Relaxed crystal structures

KReN2 (P63/mmc), relaxed in r2SCAN+rVV10:
{"group": "P6_3/mmc", "cell": {"a": 2.883, "c": 13.151}, "sites": [["K", "2a", 0, 0, 0], ["Re", "2d", "1/3", "2/3", 0.75], ["N", "4f", "1/3", "2/3", 0.1562]]}

K2ReN3 (Cmcm), relaxed in r2SCAN+rVV10:
{"group": "Cmcm", "cell": {"a": 10.246, "b": 7.166, "c": 5.363}, "sites": [["K", "8g", 0.1606, 0.6515, 0.25], ["Re", "4c", 0, 0.084, 0.25], ["N", "8e", 0.1257, 0, 0], ["N", "4c", 0, 0.3279, 0.25]]}

KRe2N5 (R-3m), relaxed in r2SCAN+rVV10:
{"group": "R-3m", "cell": {"a": 6.114, "c": 14.678}, "sites": [["K", "3a", 0, 0, 0], ["Re", "6c", 0, 0, 0.2958], ["N", "6c", 0, 0, 0.1808], ["N", "9e", 0.5, 0, 0]]}

KRe2N5 (P31m), no spin, relaxed in r2SCAN+rVV10:
{"group": "P31m", "cell": {"a": 5.679, "c": 4.808}, "sites": [["K", "1a", 0, 0, 0.66], ["Re", "2b", "1/3", "2/3", 0.1842], ["N", "2b", "1/3", "2/3", 0.5355], ["N", "3c", 0.3776, 0, 0.075]]}

KBe2ReN4 (P3), relaxed in r2SCAN+rVV10:
{"group": "P3", "cell": {"a": 5.002, "c": 5.924}, "sites": [["Re", "1a", 0, 0, 0.11], ["N", "1a", 0, 0, 0.4012], ["N", "3d", 0.3501, -0.002, 0.0152], ["Be", "1b", "1/3", "2/3", 1.0175], ["Be", "1c", "2/3", "1/3", 0.0127], ["K", "1b", "1/3", "2/3", 0.5243]]}

KRe2ON3 (Pm), no spin, relaxed in r2SCAN+rVV10:
{"group": "Pm", "cell": {"a": 4.811, "b": 2.83, "c": 7.044, "beta": 102.85}, "sites": [["K", "1a", 0.5, 0, 0.495], ["Re", "1a", 0.6747, 0, 0.0027], ["Re", "1b", 0.1774, 0.5, -0.0027], ["N", "1a", 0.0719, 0, 0.1757], ["N", "1b", 0.5643, 0.5, 0.1833], ["N", "1b", 0.4524, 0.5, 0.8216], ["O", "1a", 0.9484, 0, 0.8153]]}

KRe3O2N4 (Amm2), relaxed in r2SCAN+rVV10:
{"group": "Amm2", "cell": {"a": 6.957, "b": 8.356, "c": 4.829}, "sites": [["K", "2b", 0.5, 0, 0], ["Re", "2a", 0, 0, 0.6505], ["Re", "4d", 0, 0.1716, 0.1367], ["O", "4c", 0.1757, 0, 0.3081], ["N", "8f", 0.1791, 0.1669, 0.8076]]}

KRe3O2N4 (Amm2), relaxed in r2SCAN:
{"group": "Amm2", "cell": {"a": 7.046, "b": 8.376, "c": 4.84}, "sites": [["K", "2b", 0.5, 0, 0], ["Re", "2a", 0, 0, 0.6531], ["Re", "4d", 0, 0.1717, 0.1391], ["O", "4c", 0.1734, 0, 0.3102], ["N", "8f", 0.1767, 0.1668, 0.8103]]}

KRe3O2N4 (Cm), relaxed in r2SCAN+rVV10:
{"group": "Cm", "cell": {"a": 4.822, "b": 8.357, "c": 6.969, "beta": 89.92}, "sites": [["K", "2a", 0, 0, 0.505], ["Re", "2a", 0.6746, 0, -0.0014], ["Re", "4b", 0.1808, 0.1649, -0.0013], ["N", "2a", 0.3453, 0, 0.1743], ["O", "4b", 0.8451, 0.1666, 0.1793], ["N", "2a", 0.3467, 0, 0.8167], ["N", "4b", 0.8453, 0.1671, 0.8236]]}

KRe3O2N4 (Cm), relaxed in r2SCAN+rVV10:
{"group": "Cm", "cell": {"a": 4.829, "b": 8.355, "c": 7.23, "beta": 105.12}, "sites": [["K", "2a", 0.165, 0, 0.5], ["Re", "2a", 0.3225, 0, 0.0032], ["Re", "4b", 0.8359, 0.1715, 0.0015], ["O", "2a", 0.7334, 0, 0.1771], ["O", "2a", 0.5962, 0, 0.8269], ["N", "4b", 0.2344, 0.1673, 0.1806], ["N", "4b", 0.0951, 0.1666, 0.8234]]}

KRe3O2N4 (Cm), relaxed in r2SCAN+rVV10:
{"group": "Cm", "cell": {"a": 5.065, "b": 8.772, "c": 7.039, "beta": 107.88}, "sites": [["K", "2a", 0.818, 0, 0.505], ["Re", "2a", 0.3284, 0, 0.0099], ["Re", "4b", 0.9062, 0.142, 0.0139], ["N", "2a", 0.1399, 0, 0.2243], ["O", "4b", 0.6143, 0.1661, 0.1705], ["N", "2a", 0.6379, 0, 0.8519], ["N", "4b", 0.1461, 0.1703, 0.8487]]}
